Relaxed structures from a DFT study of interstitial Na at the C core of the basal 90° Shockley partial in SiC (P63mc)

They can include metastable forms and reference structures, such as a clean host or a free molecule. Learned potentials proposed many of the starting structures, and made any amorphous part.

The defect in the dipole's cell (C448NaSi448, net moment 1 μB), relaxed in r2SCAN:
897
Lattice="19.5527 -20.1928 -1.5565 17.7566 20.1928 1.5522 0 0 12.3107" pbc="T T T"
Si 8.965 -2.412 -0.182
C 8.885 -5.504 -0.057
C 17.57 -17.964 -0.009
Si 19.36 -17.341 -0.003
C 19.449 -15.448 -0.005
Si 15.936 -14.792 -0.008
Si 21.237 -14.823 -0.004
C 15.968 -12.902 -0.009
C 21.28 -12.921 -0.007
Si 14.204 -12.271 -0.011
Si 19.509 -12.287 -0.008
Si 24.849 -12.311 -0.013
C 14.203 -10.397 -0.013
C 19.519 -10.395 -0.01
C 24.864 -10.4 -0.01
Si 12.427 -9.785 -0.014
Si 17.741 -9.764 -0.012
Si 23.082 -9.757 -0.009
Si 28.431 -9.762 -0.012
C 12.409 -7.911 -0.02
C 17.721 -7.872 -0.015
C 23.075 -7.846 -0.009
C 28.439 -7.833 -0.006
Si 8.88 -7.353 -0.031
Si 14.17 -7.279 -0.016
Si 19.49 -7.241 -0.012
Si 24.857 -7.2 -0.007
Si 30.231 -7.207 -0.014
C 14.13 -5.402 -0.017
C 19.44 -5.352 -0.014
C 24.83 -5.288 -0.003
C 30.256 -5.29 -0.018
Si 10.643 -4.887 -0.022
Si 5.395 -4.819 -0.015
Si 15.877 -4.748 -0.014
Si 21.206 -4.708 -0.013
Si 32.075 -4.69 -0.009
Si 26.618 -4.619 0.032
C 10.653 -3.055 -0.018
C 5.467 -2.935 -0.01
C 15.783 -2.857 -0.011
C 21.097 -2.812 -0.017
C 32.155 -2.784 -0.013
Si 13.998 -2.254 -0.013
Si 3.768 -2.243 0.018
Si 19.281 -2.199 -0.017
Si 24.647 -2.117 0.01
Si 30.369 -2.107 -0.027
C 13.813 -0.363 -0.001
C 19.088 -0.312 -0.02
C 35.991 -0.304 -0.003
Si 12.011 0.227 0.033
C 26.565 -2.685 0.092
C 4.024 -0.349 0.082
Si 5.897 0.239 0.143
Si 27.172 0.539 0.37
Si 9.372 0.157 1.108
C 8.056 -3.027 1.371
Si 25.084 0.536 1.402
C 8.984 2.077 1.432
C 20.219 -17.981 1.54
Si 22.026 -17.364 1.545
C 22.113 -15.467 1.538
C 16.802 -15.43 1.531
Si 23.913 -14.853 1.533
Si 18.58 -14.807 1.532
C 13.324 -12.878 1.529
C 18.62 -12.911 1.53
C 23.95 -12.941 1.529
Si 16.854 -12.279 1.529
Si 22.175 -12.296 1.531
C 11.548 -10.405 1.527
C 16.858 -10.396 1.527
C 22.189 -10.396 1.53
C 27.538 -10.411 1.527
Si 9.771 -9.803 1.526
Si 15.083 -9.773 1.526
Si 20.407 -9.762 1.529
Si 25.758 -9.756 1.529
C 9.762 -7.939 1.515
C 15.063 -7.891 1.522
C 20.391 -7.863 1.528
C 25.76 -7.834 1.531
Si 11.527 -7.318 1.526
Si 16.825 -7.257 1.524
Si 22.167 -7.227 1.529
Si 27.546 -7.189 1.537
C 6.247 -5.459 1.521
C 11.507 -5.457 1.528
C 16.779 -5.373 1.522
C 22.121 -5.332 1.529
C 27.555 -5.27 1.548
Si 8.021 -4.877 1.463
Si 13.243 -4.786 1.523
Si 18.534 -4.728 1.525
Si 23.894 -4.677 1.533
Si 29.381 -4.657 1.535
C 2.863 -2.877 1.544
C 13.177 -2.894 1.53
C 18.432 -2.836 1.523
C 23.781 -2.783 1.534
C 29.451 -2.759 1.535
Si 6.349 -2.369 1.531
Si 11.401 -2.309 1.517
Si 16.637 -2.22 1.523
Si 21.947 -2.176 1.528
Si 33.107 -2.173 1.53
C 16.464 -0.331 1.519
C 21.706 -0.293 1.525
C 33.349 -0.28 1.503
Si 14.676 0.29 1.514
Si 19.911 0.328 1.531
Si 35.147 0.337 1.528
Si 29.922 0.396 1.526
C 14.414 2.182 1.529
C 19.735 2.221 1.535
Si 10.787 2.766 1.499
Si 16.179 2.829 1.533
Si 21.477 2.866 1.536
Si 31.854 2.897 1.547
C 5.242 4.697 1.546
C 10.694 4.662 1.532
C 16.08 4.718 1.538
C 21.402 4.75 1.543
C 31.918 4.783 1.545
Si 7.051 5.306 1.519
Si 12.48 5.321 1.537
Si 17.849 5.359 1.539
Si 28.426 5.462 1.549
C 7.075 7.228 1.534
C 12.445 7.229 1.541
C 17.802 7.253 1.543
C 23.12 7.283 1.548
C 28.426 7.326 1.543
Si 10.655 7.854 1.54
Si 16.017 7.873 1.542
Si 21.343 7.887 1.545
Si 26.651 7.918 1.549
C 10.656 9.771 1.545
C 16.006 9.766 1.545
C 21.327 9.764 1.544
C 26.643 9.779 1.54
Si 14.228 10.403 1.545
Si 19.556 10.395 1.545
Si 24.866 10.383 1.542
C 24.862 12.25 1.539
C 14.246 12.308 1.549
C 19.565 12.285 1.548
Si 16.034 12.929 1.549
Si 21.34 12.895 1.546
C 21.377 14.776 1.548
Si 27.66 -2.093 1.608
C 11.2 -0.409 1.563
C 1.31 -0.319 1.552
Si 3.107 0.302 1.566
C 3.334 2.194 1.557
C 30.08 2.29 1.56
C 24.914 2.387 1.55
Si 5.162 2.798 1.553
Si 26.664 2.994 1.602
C 26.666 4.849 1.574
Si 23.151 5.405 1.551
C 16.085 14.822 1.553
Si 17.879 15.447 1.554
C 17.986 17.343 1.56
Si 16.24 17.994 1.556
C 28.153 -0.239 1.739
C 6.708 -0.533 1.766
C 8.214 -0.526 2.48
Si 8.783 -2.35 2.923
Si 8.879 -7.333 3.049
C 8.871 -5.473 3.026
Si 10.611 -4.815 3.047
C 10.559 -2.922 3.041
Si 24.687 -2.12 3.043
C 24.418 -0.237 2.999
C 30.813 -0.249 3.017
Si 22.564 0.36 3.045
Si 7.904 2.714 3.003
C 7.951 4.636 3.038
C 17.566 -17.964 3.071
Si 19.357 -17.341 3.076
C 19.447 -15.448 3.073
Si 15.946 -14.779 3.07
Si 21.235 -14.823 3.074
C 15.974 -12.894 3.069
C 21.279 -12.921 3.07
Si 14.206 -12.272 3.069
Si 19.508 -12.287 3.07
Si 24.851 -12.313 3.065
C 14.205 -10.399 3.066
C 19.518 -10.396 3.068
C 24.865 -10.401 3.068
Si 12.43 -9.787 3.065
Si 17.74 -9.766 3.067
Si 23.082 -9.758 3.068
Si 28.43 -9.761 3.068
C 12.416 -7.918 3.06
C 17.72 -7.874 3.065
C 23.076 -7.847 3.068
C 28.439 -7.832 3.077
Si 14.174 -7.28 3.06
Si 19.489 -7.242 3.066
Si 24.857 -7.201 3.07
Si 30.231 -7.207 3.078
C 14.139 -5.405 3.056
C 19.439 -5.354 3.066
C 24.832 -5.291 3.069
C 30.258 -5.29 3.086
Si 5.392 -4.827 3.068
Si 15.886 -4.753 3.062
Si 21.203 -4.709 3.067
Si 32.081 -4.697 3.077
Si 26.621 -4.622 3.077
C 5.461 -2.953 3.072
C 15.805 -2.864 3.062
C 21.09 -2.817 3.066
C 32.175 -2.803 3.082
C 26.573 -2.689 3.079
Si 3.752 -2.255 3.081
Si 14.027 -2.27 3.066
Si 19.276 -2.201 3.067
Si 30.407 -2.111 3.072
C 3.907 -0.355 3.101
C 13.909 -0.38 3.056
C 19.07 -0.316 3.064
C 35.983 -0.303 3.08
Si 5.682 0.235 3.123
Si 12.159 0.185 3.078
Si 0.482 0.32 3.099
Si 17.278 0.311 3.071
Si 32.555 0.362 3.055
C 6.038 2.124 3.077
C 11.732 2.133 3.074
C 17.085 2.205 3.073
C 22.361 2.247 3.078
C 32.705 2.257 3.079
C 27.526 2.379 3.148
Si 13.498 2.805 3.077
Si 18.838 2.844 3.073
Si 24.075 2.931 3.1
Si 34.478 2.872 3.081
Si 29.275 3.002 3.094
C 13.397 4.697 3.077
C 18.749 4.732 3.078
C 24.034 4.802 3.101
C 29.299 4.854 3.084
Si 9.757 5.278 3.064
Si 15.174 5.345 3.079
Si 20.507 5.375 3.081
Si 25.785 5.447 3.108
Si 31.068 5.44 3.084
C 9.757 7.205 3.078
C 15.128 7.245 3.081
C 20.465 7.263 3.083
C 25.77 7.314 3.092
Si 7.975 7.862 3.076
Si 13.337 7.864 3.081
Si 18.686 7.879 3.082
Si 23.995 7.905 3.087
Si 29.309 7.924 3.083
C 13.331 9.769 3.085
C 18.67 9.765 3.084
C 23.982 9.771 3.082
Si 11.551 10.419 3.084
Si 16.897 10.399 3.084
Si 22.209 10.39 3.083
C 11.564 12.342 3.088
C 16.912 12.297 3.087
C 22.211 12.269 3.084
Si 18.692 12.916 3.087
Si 23.985 12.866 3.077
Si 13.362 12.951 3.087
C 18.74 14.805 3.091
C 13.404 14.85 3.088
Si 20.524 15.422 3.089
Si 15.213 15.466 3.091
C 15.316 17.365 3.093
Si 18.889 17.977 3.098
Na 9.955 0.718 3.333
Si 27.874 0.567 3.443
C 8.02 -2.997 4.507
Si 8.073 0.179 4.502
Si 29.965 0.543 4.474
C 20.219 -17.98 4.615
Si 22.024 -17.362 4.622
C 22.113 -15.466 4.612
C 16.8 -15.432 4.61
Si 23.913 -14.852 4.608
Si 18.579 -14.808 4.612
C 13.321 -12.885 4.608
C 18.62 -12.912 4.609
C 23.95 -12.94 4.604
Si 16.854 -12.278 4.609
Si 22.175 -12.296 4.608
C 11.548 -10.404 4.603
C 16.858 -10.395 4.607
C 22.189 -10.395 4.607
C 27.536 -10.411 4.604
Si 9.772 -9.801 4.6
Si 15.082 -9.77 4.604
Si 20.407 -9.761 4.607
Si 25.758 -9.755 4.607
C 9.763 -7.937 4.586
C 15.062 -7.887 4.602
C 20.393 -7.861 4.606
C 25.759 -7.832 4.61
Si 11.524 -7.307 4.59
Si 16.824 -7.256 4.604
Si 22.17 -7.224 4.607
Si 27.542 -7.18 4.615
C 6.243 -5.462 4.603
C 11.504 -5.44 4.579
C 16.777 -5.372 4.605
C 22.128 -5.327 4.607
C 27.532 -5.246 4.627
Si 8.006 -4.859 4.561
Si 13.252 -4.79 4.594
Si 18.531 -4.728 4.606
Si 23.905 -4.67 4.606
Si 29.335 -4.605 4.611
C 2.871 -2.87 4.63
C 13.195 -2.922 4.591
C 18.426 -2.835 4.607
C 23.815 -2.767 4.597
C 29.333 -2.631 4.607
Si 6.318 -2.327 4.615
Si 11.425 -2.309 4.588
Si 16.63 -2.22 4.61
Si 21.958 -2.174 4.6
Si 33.118 -2.174 4.613
C 11.417 -0.498 4.606
C 1.333 -0.32 4.648
C 16.449 -0.332 4.617
C 21.706 -0.293 4.576
C 33.35 -0.282 4.61
Si 14.653 0.285 4.635
Si 19.908 0.327 4.596
Si 35.146 0.338 4.622
Si 25.124 0.387 4.599
C 8.726 2.092 4.567
C 3.351 2.183 4.645
C 14.417 2.181 4.616
C 19.73 2.22 4.612
C 24.961 2.285 4.631
C 30.139 2.393 4.623
Si 10.745 2.743 4.644
Si 5.183 2.775 4.645
Si 16.179 2.826 4.615
Si 21.47 2.866 4.614
Si 31.888 2.94 4.62
C 10.663 4.641 4.614
C 5.25 4.682 4.627
C 16.082 4.717 4.617
C 21.399 4.751 4.62
C 26.664 4.836 4.65
C 31.938 4.812 4.621
Si 7.058 5.292 4.603
Si 12.471 5.308 4.616
Si 17.849 5.358 4.619
Si 23.144 5.418 4.627
Si 28.426 5.451 4.632
C 7.077 7.22 4.611
C 12.439 7.221 4.619
C 17.803 7.253 4.621
C 23.116 7.292 4.625
C 28.426 7.32 4.624
Si 10.652 7.855 4.617
Si 16.018 7.874 4.621
Si 21.341 7.891 4.623
Si 26.651 7.918 4.628
C 10.656 9.772 4.621
C 16.006 9.767 4.623
C 21.325 9.767 4.622
C 26.642 9.778 4.618
Si 14.228 10.405 4.623
Si 19.554 10.395 4.623
Si 24.867 10.387 4.62
C 14.246 12.311 4.626
C 19.563 12.284 4.625
C 24.863 12.257 4.616
Si 16.034 12.93 4.626
Si 21.338 12.894 4.624
C 16.085 14.824 4.629
C 21.373 14.773 4.626
Si 17.88 15.449 4.631
C 17.987 17.347 4.638
Si 16.238 17.994 4.634
Si 27.38 -2.065 4.674
C 6.383 -0.434 4.681
Si 3.147 0.292 4.676
Si 26.67 2.976 4.675
C 26.897 -0.233 4.799
C 8.979 -0.565 5.836
Si 8.89 -2.38 6.024
C 17.57 -17.964 6.146
Si 15.935 -14.792 6.147
C 15.967 -12.902 6.146
C 21.28 -12.921 6.148
Si 14.203 -12.27 6.145
Si 19.509 -12.287 6.147
Si 24.849 -12.309 6.143
C 14.202 -10.396 6.142
C 19.519 -10.395 6.145
C 24.863 -10.399 6.145
Si 12.426 -9.782 6.141
Si 17.741 -9.764 6.145
Si 23.082 -9.756 6.146
Si 28.431 -9.762 6.144
C 12.409 -7.907 6.134
C 17.721 -7.872 6.143
C 23.075 -7.846 6.146
C 28.439 -7.833 6.149
Si 8.88 -7.341 6.122
Si 14.169 -7.276 6.14
Si 19.49 -7.241 6.145
Si 24.857 -7.199 6.148
Si 30.231 -7.207 6.141
C 8.881 -5.49 6.096
C 14.13 -5.401 6.141
C 19.44 -5.351 6.145
C 30.256 -5.29 6.137
Si 5.393 -4.822 6.146
Si 10.632 -4.844 6.123
Si 15.875 -4.745 6.142
Si 21.205 -4.707 6.144
Si 32.075 -4.69 6.147
C 10.619 -2.993 6.115
C 15.78 -2.855 6.146
C 21.095 -2.812 6.141
C 32.155 -2.784 6.142
Si 13.991 -2.246 6.14
Si 19.277 -2.198 6.145
Si 30.369 -2.107 6.129
C 19.077 -0.313 6.148
C 24.241 -0.262 6.102
C 30.635 -0.215 6.081
Si 22.499 0.35 6.126
Si 32.488 0.373 6.127
C 22.352 2.246 6.149
Si 7.929 2.734 6.142
C 7.95 4.653 6.146
Si 19.36 -17.341 6.153
C 19.449 -15.448 6.151
Si 21.238 -14.824 6.152
C 24.829 -5.287 6.152
Si 26.618 -4.619 6.187
C 5.462 -2.938 6.158
C 26.565 -2.685 6.247
Si 3.762 -2.246 6.181
Si 24.646 -2.116 6.166
C 13.814 -0.356 6.173
C 35.995 -0.304 6.155
Si 11.982 0.229 6.156
Si 0.479 0.321 6.176
Si 17.268 0.311 6.161
C 6.075 2.129 6.207
C 11.703 2.137 6.155
C 17.082 2.204 6.157
C 32.693 2.258 6.158
C 27.516 2.356 6.227
Si 13.483 2.794 6.152
Si 18.837 2.842 6.155
Si 24.07 2.935 6.153
Si 34.474 2.869 6.162
Si 29.268 2.95 6.177
C 13.391 4.691 6.154
C 18.748 4.73 6.158
C 24.031 4.804 6.159
C 29.293 4.823 6.17
Si 9.755 5.29 6.158
Si 15.169 5.341 6.155
Si 20.507 5.373 6.16
Si 25.784 5.446 6.181
Si 31.062 5.429 6.161
C 9.757 7.213 6.156
C 15.127 7.242 6.158
C 20.465 7.262 6.161
C 25.77 7.313 6.168
Si 7.974 7.863 6.154
Si 13.337 7.862 6.158
Si 18.685 7.878 6.161
Si 23.994 7.905 6.164
Si 29.309 7.926 6.16
C 13.333 9.766 6.16
C 18.67 9.764 6.162
C 23.982 9.772 6.159
Si 11.553 10.414 6.162
Si 16.896 10.399 6.163
Si 22.209 10.39 6.161
C 11.57 12.331 6.165
C 16.912 12.297 6.165
C 22.211 12.268 6.162
Si 13.364 12.948 6.167
Si 18.692 12.917 6.165
Si 23.985 12.866 6.157
C 13.41 14.847 6.17
C 18.741 14.807 6.169
Si 20.526 15.425 6.169
Si 15.216 15.465 6.17
C 15.323 17.363 6.174
Si 18.894 17.977 6.182
C 3.998 -0.352 6.251
Si 5.862 0.228 6.318
Si 27.172 0.54 6.525
Si 9.333 0.215 7.435
Si 8.014 -4.892 7.63
C 8.038 -3.061 7.561
Si 25.085 0.536 7.557
C 8.958 2.112 7.613
C 20.219 -17.98 7.697
Si 22.027 -17.362 7.704
C 22.113 -15.465 7.694
C 16.802 -15.43 7.686
Si 23.913 -14.851 7.688
Si 18.579 -14.806 7.687
C 13.324 -12.878 7.684
C 18.62 -12.91 7.685
C 23.95 -12.94 7.684
Si 16.853 -12.278 7.684
Si 22.175 -12.295 7.686
C 11.547 -10.405 7.681
C 16.858 -10.396 7.682
C 22.189 -10.395 7.685
C 27.538 -10.409 7.683
Si 9.771 -9.802 7.679
Si 15.082 -9.772 7.681
Si 20.407 -9.762 7.685
Si 25.758 -9.755 7.684
C 9.761 -7.937 7.667
C 15.062 -7.889 7.678
C 20.391 -7.862 7.684
C 25.76 -7.833 7.687
Si 11.523 -7.309 7.675
Si 16.823 -7.254 7.681
Si 22.167 -7.226 7.685
Si 27.546 -7.189 7.692
C 6.241 -5.468 7.681
C 11.498 -5.443 7.671
C 16.774 -5.369 7.681
C 22.121 -5.332 7.685
C 27.555 -5.269 7.703
Si 13.235 -4.775 7.674
Si 18.529 -4.725 7.682
Si 23.894 -4.677 7.688
Si 29.381 -4.657 7.69
C 2.866 -2.877 7.71
C 13.155 -2.884 7.678
C 18.42 -2.832 7.683
C 23.781 -2.782 7.69
C 29.451 -2.759 7.69
Si 6.351 -2.372 7.705
Si 11.374 -2.288 7.659
Si 16.617 -2.215 7.686
Si 21.946 -2.175 7.685
Si 33.107 -2.173 7.686
C 11.136 -0.402 7.705
C 1.316 -0.319 7.719
C 16.413 -0.329 7.705
C 21.706 -0.293 7.682
C 33.349 -0.28 7.659
Si 3.117 0.3 7.744
Si 14.589 0.286 7.721
Si 19.91 0.329 7.69
Si 35.148 0.337 7.685
Si 29.921 0.396 7.681
C 3.336 2.192 7.721
C 14.397 2.181 7.701
C 19.736 2.221 7.692
C 30.08 2.29 7.715
C 24.915 2.388 7.705
Si 5.165 2.792 7.721
Si 10.75 2.76 7.683
Si 16.166 2.823 7.695
Si 21.477 2.866 7.692
Si 31.854 2.897 7.701
C 5.242 4.695 7.704
C 10.689 4.664 7.691
C 16.075 4.714 7.695
C 21.402 4.75 7.699
C 26.667 4.849 7.729
C 31.918 4.783 7.7
Si 7.049 5.313 7.681
Si 12.473 5.317 7.694
Si 17.845 5.356 7.696
Si 23.151 5.405 7.706
Si 28.426 5.462 7.704
C 7.073 7.233 7.692
C 12.444 7.228 7.696
C 17.8 7.251 7.698
C 23.12 7.284 7.703
C 28.426 7.327 7.698
Si 10.655 7.855 7.697
Si 16.015 7.871 7.699
Si 21.343 7.887 7.7
Si 26.651 7.92 7.704
C 10.656 9.772 7.7
C 16.005 9.765 7.701
C 21.326 9.764 7.699
C 26.642 9.781 7.694
Si 14.228 10.402 7.702
Si 19.555 10.395 7.701
Si 24.866 10.387 7.697
C 14.246 12.308 7.705
C 19.564 12.284 7.703
C 24.863 12.254 7.694
Si 16.034 12.929 7.705
Si 21.339 12.895 7.702
C 16.086 14.823 7.708
C 21.374 14.775 7.705
Si 17.88 15.447 7.71
C 17.989 17.344 7.718
Si 16.242 17.993 7.713
Si 27.66 -2.093 7.763
Si 26.664 2.994 7.757
C 6.707 -0.536 7.948
C 28.153 -0.239 7.894
C 8.24 -0.533 8.702
Si 8.787 -2.364 9.08
C 17.564 -17.963 9.226
Si 19.355 -17.339 9.231
C 19.446 -15.446 9.228
Si 15.946 -14.779 9.225
Si 21.234 -14.821 9.229
C 15.974 -12.894 9.224
C 21.278 -12.919 9.225
Si 14.206 -12.272 9.224
Si 19.507 -12.286 9.225
Si 24.852 -12.312 9.221
C 14.204 -10.399 9.221
C 19.518 -10.395 9.223
C 24.865 -10.4 9.223
Si 12.429 -9.787 9.217
Si 17.739 -9.765 9.222
Si 23.082 -9.757 9.224
Si 28.431 -9.761 9.224
C 12.413 -7.917 9.209
C 17.719 -7.873 9.22
C 23.076 -7.847 9.223
C 28.439 -7.832 9.232
Si 8.88 -7.343 9.206
Si 14.17 -7.277 9.213
Si 19.489 -7.241 9.222
Si 24.858 -7.201 9.225
Si 30.231 -7.207 9.234
C 8.873 -5.488 9.185
C 14.13 -5.4 9.21
C 19.437 -5.352 9.222
C 24.833 -5.291 9.224
C 30.258 -5.29 9.242
Si 5.395 -4.826 9.23
Si 10.61 -4.824 9.198
Si 15.873 -4.743 9.217
Si 21.202 -4.709 9.223
Si 32.081 -4.697 9.232
Si 26.621 -4.622 9.232
C 5.471 -2.949 9.247
C 10.562 -2.929 9.2
C 15.771 -2.85 9.221
C 21.087 -2.816 9.222
C 32.174 -2.803 9.237
C 26.573 -2.69 9.234
Si 3.764 -2.253 9.249
Si 13.976 -2.245 9.221
Si 19.272 -2.199 9.222
Si 24.688 -2.12 9.198
Si 30.407 -2.111 9.227
C 19.064 -0.314 9.22
C 35.982 -0.302 9.237
C 24.421 -0.237 9.153
C 30.813 -0.249 9.172
Si 17.267 0.312 9.228
Si 22.568 0.36 9.199
Si 32.554 0.362 9.21
C 6.057 2.127 9.243
C 11.668 2.123 9.24
C 17.084 2.206 9.229
C 22.363 2.247 9.233
C 32.704 2.257 9.234
Si 7.935 2.726 9.155
Si 13.462 2.783 9.238
Si 18.837 2.845 9.228
Si 34.478 2.873 9.236
Si 29.275 3.002 9.249
C 7.949 4.646 9.199
C 13.381 4.682 9.234
C 18.748 4.732 9.234
C 29.299 4.854 9.239
Si 9.757 5.281 9.226
Si 15.162 5.336 9.235
Si 20.506 5.375 9.236
Si 31.068 5.44 9.239
C 9.756 7.209 9.235
C 15.123 7.239 9.237
C 20.465 7.263 9.238
C 25.771 7.314 9.247
Si 7.975 7.864 9.233
Si 13.334 7.861 9.238
Si 18.685 7.878 9.237
Si 23.995 7.905 9.241
Si 29.309 7.924 9.238
C 13.33 9.767 9.24
C 18.67 9.764 9.239
C 23.982 9.771 9.236
Si 11.551 10.419 9.24
Si 16.896 10.399 9.24
Si 22.208 10.388 9.238
C 11.564 12.342 9.243
C 16.912 12.296 9.243
C 22.209 12.266 9.239
Si 18.692 12.916 9.243
Si 23.982 12.862 9.234
Si 13.362 12.951 9.242
C 18.741 14.805 9.247
C 13.404 14.85 9.244
Si 20.525 15.422 9.248
Si 15.213 15.466 9.246
C 15.316 17.365 9.249
C 3.947 -0.353 9.281
C 13.707 -0.362 9.273
Si 5.74 0.233 9.329
Si 11.825 0.221 9.301
Si 0.481 0.321 9.259
C 27.526 2.379 9.303
Si 24.077 2.931 9.255
C 24.035 4.803 9.255
Si 25.785 5.448 9.262
Si 18.891 17.977 9.26
Si 27.874 0.567 9.598
Si 8.302 0.207 10.471
Si 29.965 0.543 10.629
C 9.764 -7.945 10.743
Si 11.525 -7.318 10.742
C 11.504 -5.453 10.732
Si 8.011 -4.877 10.718
C 8.039 -3.019 10.665
C 21.711 -0.293 10.728
Si 19.915 0.329 10.744
C 8.788 2.077 10.683
C 20.217 -17.978 10.768
Si 22.022 -17.357 10.773
C 22.112 -15.463 10.766
C 16.8 -15.432 10.765
Si 18.578 -14.808 10.767
Si 23.912 -14.848 10.761
C 13.321 -12.886 10.763
C 18.619 -12.911 10.765
C 23.949 -12.938 10.759
Si 16.853 -12.278 10.764
Si 22.174 -12.295 10.763
C 11.549 -10.406 10.758
C 16.857 -10.395 10.762
C 22.189 -10.395 10.763
C 27.537 -10.411 10.76
Si 9.772 -9.806 10.756
Si 15.082 -9.77 10.759
Si 20.407 -9.761 10.762
Si 25.758 -9.755 10.762
C 15.06 -7.886 10.755
C 20.393 -7.861 10.76
C 25.759 -7.832 10.765
Si 16.823 -7.254 10.757
Si 22.17 -7.224 10.762
Si 27.542 -7.18 10.771
C 6.247 -5.469 10.76
C 16.773 -5.369 10.757
C 22.128 -5.327 10.761
C 27.532 -5.246 10.782
Si 13.246 -4.794 10.75
Si 18.528 -4.726 10.759
Si 23.905 -4.67 10.761
Si 29.335 -4.606 10.766
C 2.869 -2.869 10.786
C 13.182 -2.913 10.755
C 18.418 -2.833 10.759
C 23.816 -2.767 10.752
C 29.333 -2.631 10.762
Si 11.412 -2.366 10.766
Si 6.357 -2.308 10.78
Si 16.618 -2.216 10.758
Si 21.96 -2.173 10.753
Si 33.117 -2.174 10.768
Si 27.381 -2.065 10.83
C 1.337 -0.318 10.804
C 16.425 -0.329 10.762
C 33.348 -0.282 10.765
Si 3.155 0.296 10.834
Si 14.613 0.288 10.768
Si 35.143 0.338 10.777
Si 25.125 0.387 10.754
C 3.355 2.188 10.802
C 14.412 2.182 10.765
C 19.733 2.221 10.764
C 24.962 2.286 10.787
C 30.138 2.393 10.778
Si 10.687 2.682 10.753
Si 5.191 2.781 10.799
Si 16.176 2.826 10.766
Si 21.472 2.867 10.768
Si 31.888 2.94 10.775
Si 26.671 2.976 10.831
C 10.655 4.619 10.768
C 5.25 4.687 10.783
C 16.079 4.716 10.771
C 21.4 4.752 10.774
C 26.664 4.836 10.805
C 31.938 4.812 10.776
Si 7.059 5.295 10.757
Si 12.456 5.296 10.77
Si 17.847 5.358 10.773
Si 23.145 5.418 10.782
Si 28.426 5.451 10.787
C 7.077 7.222 10.769
C 12.436 7.216 10.774
C 17.802 7.252 10.776
C 23.116 7.292 10.78
C 28.426 7.319 10.779
Si 10.652 7.855 10.773
Si 16.016 7.871 10.775
Si 21.341 7.89 10.777
Si 26.652 7.918 10.782
C 10.656 9.772 10.777
C 16.005 9.765 10.778
C 21.325 9.766 10.777
C 26.643 9.777 10.772
Si 14.228 10.404 10.778
Si 19.554 10.395 10.778
Si 24.866 10.384 10.775
C 14.246 12.311 10.781
C 19.564 12.284 10.781
C 24.863 12.252 10.771
Si 16.034 12.93 10.782
Si 21.339 12.894 10.78
C 16.085 14.823 10.785
C 21.375 14.773 10.784
Si 17.88 15.449 10.787
C 17.986 17.347 10.795
Si 16.238 17.994 10.791
C 6.563 -0.409 10.878
C 11.028 -0.534 10.961
C 26.898 -0.233 10.955
C 9.483 -0.576 11.641
C 30.634 -0.215 12.236
C 24.241 -0.262 12.257
Si 0.474 0.323 12.326
Si 17.286 0.313 12.292
Si 22.5 0.35 12.28
Si 32.487 0.373 12.283
C 11.707 2.122 12.282
C 17.088 2.206 12.304
C 22.352 2.246 12.304
C 32.692 2.258 12.313
Si 7.949 2.721 12.268
Si 13.485 2.797 12.295
Si 18.841 2.844 12.306
Si 24.07 2.935 12.308
Si 34.474 2.87 12.318
Si 29.267 2.95 12.332
C 7.957 4.642 12.296
C 13.39 4.69 12.308
C 18.75 4.731 12.311
C 24.031 4.804 12.314
C 29.293 4.823 12.325
Si 9.759 5.283 12.303
Si 15.169 5.341 12.309
Si 20.508 5.374 12.314
Si 25.785 5.445 12.336
Si 31.062 5.429 12.317
C 9.758 7.21 12.311
C 15.126 7.242 12.313
C 20.466 7.262 12.316
C 25.77 7.312 12.323
Si 7.976 7.862 12.309
Si 13.336 7.861 12.311
Si 18.686 7.879 12.315
Si 23.995 7.904 12.319
Si 29.31 7.925 12.315
C 13.332 9.765 12.315
C 18.67 9.765 12.317
C 23.982 9.77 12.315
Si 11.553 10.414 12.317
Si 16.896 10.399 12.317
Si 22.209 10.388 12.316
C 11.57 12.331 12.321
C 16.912 12.297 12.32
C 22.211 12.266 12.317
Si 13.364 12.948 12.322
Si 18.693 12.917 12.32
Si 23.985 12.861 12.312
C 13.41 14.847 12.325
C 18.741 14.806 12.324
Si 20.526 15.426 12.325
Si 15.215 15.465 12.325
C 15.321 17.363 12.329
Si 18.894 17.978 12.337
C 6.088 2.138 12.357
C 27.516 2.356 12.382
